Relaxed structures from a DFT study of the etch step CF4(g) → CF3 (on 1 Ge) + F (on 1 Ge) (CF4 breaking its C-F bond) on bare Ge(100), with buckled dimers (p(2×2))

They can include metastable forms and reference structures, such as a clean host or a free molecule. Learned potentials proposed many of the starting structures, and made any amorphous part.

A slab (CF4Ge56H16), relaxed in r2SCAN+rVV10 with the first 32 atoms held:
77
Lattice="11.3135 0 0 0 11.3135 0 0 0 27.5" pbc="T T F"
H 3.683 0.842 6.007
H 9.322 0.855 6
H 4.815 1.974 6.007
H 10.459 1.992 6
H 0.855 3.665 6
H 6.498 3.683 6.007
H 1.992 4.802 6
H 7.63 4.815 6.007
H 3.665 6.511 6
H 9.34 6.498 6.007
H 4.802 7.649 6
H 10.472 7.63 6.007
H 0.842 9.34 6.007
H 6.511 9.322 6
H 1.974 10.472 6.007
H 7.649 10.459 6
Ge 2.828 0 6.938
Ge 8.485 0 6.938
Ge 0 2.828 6.938
Ge 5.657 2.828 6.938
Ge 2.828 5.657 6.938
Ge 8.485 5.657 6.938
Ge 0 8.485 6.938
Ge 5.657 8.485 6.938
Ge 1.414 1.414 8.352
Ge 7.071 1.414 8.352
Ge 4.243 4.243 8.352
Ge 9.899 4.243 8.352
Ge 1.414 7.071 8.352
Ge 7.071 7.071 8.352
Ge 4.243 9.899 8.352
Ge 9.899 9.899 8.352
Ge 11.307 0.006 9.761
Ge 8.532 2.78 9.758
Ge 2.781 2.877 9.759
Ge 0.008 5.651 9.759
Ge 5.649 5.664 9.761
Ge 2.874 8.438 9.759
Ge 8.438 8.532 9.759
Ge 5.663 11.306 9.759
Ge 4.216 1.438 11.076
Ge 7.097 4.216 11.077
Ge 9.877 7.098 11.077
Ge 1.44 9.874 11.082
Ge 9.922 1.39 11.262
Ge 1.393 4.27 11.263
Ge 4.264 7.048 11.264
Ge 7.044 9.921 11.262
Ge 2.831 0 12.467
Ge 5.656 2.826 12.463
Ge 8.488 5.658 12.459
Ge 0 8.486 12.47
Ge 0.001 2.832 12.714
Ge 2.828 5.66 12.726
Ge 5.655 8.483 12.723
Ge 8.482 11.311 12.717
Ge 7.225 7.094 14.049
Ge 1.565 1.45 14.052
Ge 7.104 1.566 14.054
Ge 4.211 4.085 14.057
Ge 9.751 4.215 14.052
Ge 1.446 7.227 14.069
Ge 9.855 9.744 14.059
Ge 4.09 9.869 14.062
Ge 4.965 0.695 14.839
Ge 6.361 4.948 14.825
Ge 10.618 6.353 14.845
Ge 0.676 10.632 14.827
Ge 3.272 2.384 15.671
Ge 8.053 3.264 15.665
Ge 8.916 8.037 15.673
Ge 2.365 8.956 15.667
F 3.222 5.86 17.132
F 4.974 7.13 17.07
F 5.124 5.119 17.848
C 4.341 6.189 17.758
F 4.061 6.634 18.966

A slab (CF4Ge56H16), relaxed in r2SCAN+rVV10 with the first 32 atoms held:
77
Lattice="11.3135 0 0 0 11.3135 0 0 0 27.5" pbc="T T F"
H 3.683 0.842 6.007
H 9.322 0.855 6
H 4.815 1.974 6.007
H 10.459 1.992 6
H 0.855 3.665 6
H 6.498 3.683 6.007
H 1.992 4.802 6
H 7.63 4.815 6.007
H 3.665 6.511 6
H 9.34 6.498 6.007
H 4.802 7.649 6
H 10.472 7.63 6.007
H 0.842 9.34 6.007
H 6.511 9.322 6
H 1.974 10.472 6.007
H 7.649 10.459 6
Ge 2.828 0 6.938
Ge 8.485 0 6.938
Ge 0 2.828 6.938
Ge 5.657 2.828 6.938
Ge 2.828 5.657 6.938
Ge 8.485 5.657 6.938
Ge 0 8.485 6.938
Ge 5.657 8.485 6.938
Ge 1.414 1.414 8.352
Ge 7.071 1.414 8.352
Ge 4.243 4.243 8.352
Ge 9.899 4.243 8.352
Ge 1.414 7.071 8.352
Ge 7.071 7.071 8.352
Ge 4.243 9.899 8.352
Ge 9.899 9.899 8.352
Ge 11.307 0.006 9.76
Ge 8.533 2.781 9.759
Ge 2.781 2.875 9.758
Ge 0.006 5.65 9.761
Ge 5.65 5.665 9.76
Ge 2.877 8.438 9.759
Ge 8.438 8.531 9.759
Ge 5.663 11.306 9.761
Ge 4.215 1.438 11.077
Ge 7.096 4.218 11.076
Ge 9.872 7.094 11.079
Ge 1.438 9.872 11.078
Ge 9.923 1.389 11.263
Ge 1.392 4.266 11.262
Ge 4.269 7.049 11.264
Ge 7.048 9.921 11.263
Ge 5.657 2.828 12.459
Ge 8.483 5.655 12.468
Ge 11.311 8.484 12.464
Ge 2.827 11.31 12.466
Ge 0.002 2.827 12.718
Ge 2.832 5.656 12.717
Ge 5.659 8.486 12.726
Ge 8.484 11.312 12.72
Ge 7.098 1.567 14.049
Ge 1.571 1.451 14.059
Ge 4.218 4.092 14.053
Ge 9.747 4.205 14.057
Ge 7.23 7.106 14.066
Ge 1.45 7.223 14.052
Ge 9.873 9.75 14.056
Ge 4.088 9.868 14.059
Ge 4.959 0.699 14.833
Ge 6.357 4.965 14.841
Ge 10.63 6.341 14.83
Ge 0.697 10.625 14.837
Ge 3.273 2.393 15.672
Ge 8.041 3.265 15.668
Ge 8.951 8.034 15.665
Ge 2.38 8.927 15.669
F 5.744 8.603 17.079
F 6.725 10.534 17.083
C 6.023 9.671 17.812
F 4.896 10.248 18.198
F 6.728 9.315 18.868

A slab (CF4Ge56H16), relaxed in r2SCAN+rVV10 with the first 32 atoms held:
77
Lattice="11.3135 0 0 0 11.3135 0 0 0 27.5" pbc="T T F"
H 3.683 0.842 6.007
H 9.322 0.855 6
H 4.815 1.974 6.007
H 10.459 1.992 6
H 0.855 3.665 6
H 6.498 3.683 6.007
H 1.992 4.802 6
H 7.63 4.815 6.007
H 3.665 6.511 6
H 9.34 6.498 6.007
H 4.802 7.649 6
H 10.472 7.63 6.007
H 0.842 9.34 6.007
H 6.511 9.322 6
H 1.974 10.472 6.007
H 7.649 10.459 6
Ge 2.828 0 6.938
Ge 8.485 0 6.938
Ge 0 2.828 6.938
Ge 5.657 2.828 6.938
Ge 2.828 5.657 6.938
Ge 8.485 5.657 6.938
Ge 0 8.485 6.938
Ge 5.657 8.485 6.938
Ge 1.414 1.414 8.352
Ge 7.071 1.414 8.352
Ge 4.243 4.243 8.352
Ge 9.899 4.243 8.352
Ge 1.414 7.071 8.352
Ge 7.071 7.071 8.352
Ge 4.243 9.899 8.352
Ge 9.899 9.899 8.352
Ge 11.306 0.007 9.761
Ge 8.532 2.781 9.759
Ge 2.781 2.876 9.759
Ge 0.006 5.65 9.76
Ge 5.65 5.663 9.762
Ge 2.875 8.438 9.758
Ge 8.438 8.533 9.759
Ge 5.665 11.307 9.759
Ge 4.22 1.44 11.075
Ge 7.096 4.216 11.081
Ge 9.873 7.095 11.078
Ge 1.439 9.872 11.077
Ge 9.921 1.391 11.264
Ge 1.388 4.265 11.263
Ge 4.266 7.048 11.262
Ge 7.049 9.926 11.263
Ge 2.831 0.001 12.458
Ge 5.656 2.826 12.469
Ge 8.485 5.656 12.468
Ge 11.312 8.484 12.465
Ge 8.486 0.002 12.726
Ge 11.311 2.827 12.723
Ge 2.825 5.658 12.717
Ge 5.657 8.49 12.716
Ge 1.57 1.441 14.048
Ge 7.104 1.57 14.067
Ge 4.203 4.091 14.054
Ge 9.747 4.213 14.064
Ge 7.223 7.111 14.054
Ge 1.446 7.223 14.058
Ge 9.87 9.745 14.058
Ge 4.092 9.872 14.054
Ge 4.963 0.697 14.844
Ge 6.338 4.977 14.826
Ge 10.621 6.351 14.843
Ge 0.705 10.612 14.828
Ge 3.264 2.386 15.669
Ge 8.022 3.297 15.666
Ge 8.928 8.044 15.672
Ge 2.392 8.926 15.669
F 8.849 0.168 17.126
F 10.617 1.415 17.065
C 9.959 0.499 17.765
F 10.728 10.738 17.896
F 9.662 0.981 18.957

A slab (CF4Ge56H18), relaxed in r2SCAN+rVV10 with the first 32 atoms held:
79
Lattice="11.3135 0 0 0 11.3135 0 0 0 27.5" pbc="T T F"
H 3.683 0.842 6.007
H 9.322 0.855 6
H 4.815 1.974 6.007
H 10.459 1.992 6
H 0.855 3.665 6
H 6.498 3.683 6.007
H 1.992 4.802 6
H 7.63 4.815 6.007
H 3.665 6.511 6
H 9.34 6.498 6.007
H 4.802 7.648 6
H 10.472 7.63 6.007
H 0.842 9.34 6.007
H 6.511 9.322 6
H 1.974 10.472 6.007
H 7.648 10.459 6
Ge 2.828 0 6.938
Ge 8.485 0 6.938
Ge 0 2.828 6.938
Ge 5.657 2.828 6.938
Ge 2.828 5.657 6.938
Ge 8.485 5.657 6.938
Ge 0 8.485 6.938
Ge 5.657 8.485 6.938
Ge 1.414 1.414 8.352
Ge 7.071 1.414 8.352
Ge 4.243 4.243 8.352
Ge 9.899 4.243 8.352
Ge 1.414 7.071 8.352
Ge 7.071 7.071 8.352
Ge 4.243 9.899 8.352
Ge 9.899 9.899 8.352
Ge 11.3 0.007 9.759
Ge 8.514 2.797 9.756
Ge 2.801 2.859 9.756
Ge 0.01 5.652 9.759
Ge 5.641 5.675 9.759
Ge 2.868 8.444 9.759
Ge 8.447 8.523 9.762
Ge 5.674 11.297 9.758
Ge 4.239 1.426 11.082
Ge 7.081 4.234 11.081
Ge 9.883 7.089 11.092
Ge 1.431 9.878 11.082
Ge 9.898 1.392 11.247
Ge 1.41 4.262 11.24
Ge 4.266 7.067 11.269
Ge 7.049 9.905 11.266
Ge 5.664 2.83 12.449
Ge 2.86 11.274 12.441
Ge 8.464 5.682 12.458
Ge 0.004 8.485 12.49
Ge 11.311 2.831 12.671
Ge 2.817 5.665 12.71
Ge 8.486 11.306 12.72
Ge 5.656 8.49 12.75
Ge 1.478 1.341 13.969
Ge 6.993 1.488 14.006
Ge 4.306 4.17 13.992
Ge 9.827 4.291 14.004
Ge 7.233 7.083 14.053
Ge 1.466 7.229 14.087
Ge 9.849 9.737 14.086
Ge 4.092 9.908 14.058
Ge 10.625 6.421 14.884
Ge 0.697 10.535 14.879
Ge 5.142 0.47 15.247
Ge 3.392 2.246 15.19
Ge 6.212 5.155 15.186
Ge 7.951 3.353 15.271
Ge 8.88 8.057 15.698
Ge 2.448 8.91 15.694
H 5.486 0.183 16.717
H 8.336 3.003 16.714
F 5.779 5.544 16.842
C 2.748 2.753 17.037
F 1.804 3.724 16.977
F 2.182 1.701 17.673
F 3.735 3.209 17.824

A slab (CF4Ge56H16), relaxed in r2SCAN+rVV10 with the first 32 atoms held:
77
Lattice="11.3135 0 0 0 11.3135 0 0 0 27.5" pbc="T T F"
H 3.683 0.842 6.007
H 9.322 0.855 6
H 4.815 1.974 6.007
H 10.459 1.992 6
H 0.855 3.665 6
H 6.498 3.683 6.007
H 1.992 4.802 6
H 7.63 4.815 6.007
H 3.665 6.511 6
H 9.34 6.498 6.007
H 4.802 7.648 6
H 10.472 7.63 6.007
H 0.842 9.34 6.007
H 6.511 9.322 6
H 1.974 10.472 6.007
H 7.648 10.459 6
Ge 2.828 0 6.938
Ge 8.485 0 6.938
Ge 0 2.828 6.938
Ge 5.657 2.828 6.938
Ge 2.828 5.657 6.938
Ge 8.485 5.657 6.938
Ge 0 8.485 6.938
Ge 5.657 8.485 6.938
Ge 1.414 1.414 8.352
Ge 7.071 1.414 8.352
Ge 4.243 4.243 8.352
Ge 9.899 4.243 8.352
Ge 1.414 7.071 8.352
Ge 7.071 7.071 8.352
Ge 4.243 9.899 8.352
Ge 9.899 9.899 8.352
Ge 11.305 0.013 9.757
Ge 8.517 2.789 9.755
Ge 2.787 2.871 9.757
Ge 0.007 5.657 9.762
Ge 5.649 5.659 9.764
Ge 2.876 8.44 9.753
Ge 8.446 8.526 9.765
Ge 5.673 11.297 9.759
Ge 4.244 1.446 11.07
Ge 7.107 4.23 11.099
Ge 9.878 7.092 11.098
Ge 1.435 9.872 11.072
Ge 9.906 1.395 11.241
Ge 1.394 4.266 11.253
Ge 4.262 7.052 11.254
Ge 7.047 9.909 11.268
Ge 2.84 0.009 12.432
Ge 5.631 2.851 12.473
Ge 8.473 5.688 12.491
Ge 0.01 8.497 12.483
Ge 8.483 0.006 12.711
Ge 11.256 2.871 12.685
Ge 2.808 5.678 12.709
Ge 5.675 8.449 12.727
Ge 1.414 1.359 13.958
Ge 7.145 1.612 14.044
Ge 4.325 4.244 14.02
Ge 4.067 9.823 14.018
Ge 9.71 4.216 14.081
Ge 7.199 7.038 14.078
Ge 1.426 7.217 14.075
Ge 9.823 9.733 14.069
Ge 5.11 0.548 14.806
Ge 10.587 6.356 14.843
Ge 0.654 10.546 14.873
Ge 3.345 2.295 15.115
Ge 6.296 5.063 15.261
Ge 8.065 3.242 15.741
Ge 8.885 8.032 15.668
Ge 2.407 8.903 15.692
F 5.719 5.61 16.834
C 2.958 2.532 17.083
F 2.041 3.499 17.296
F 2.465 1.396 17.63
F 4.059 2.862 17.779
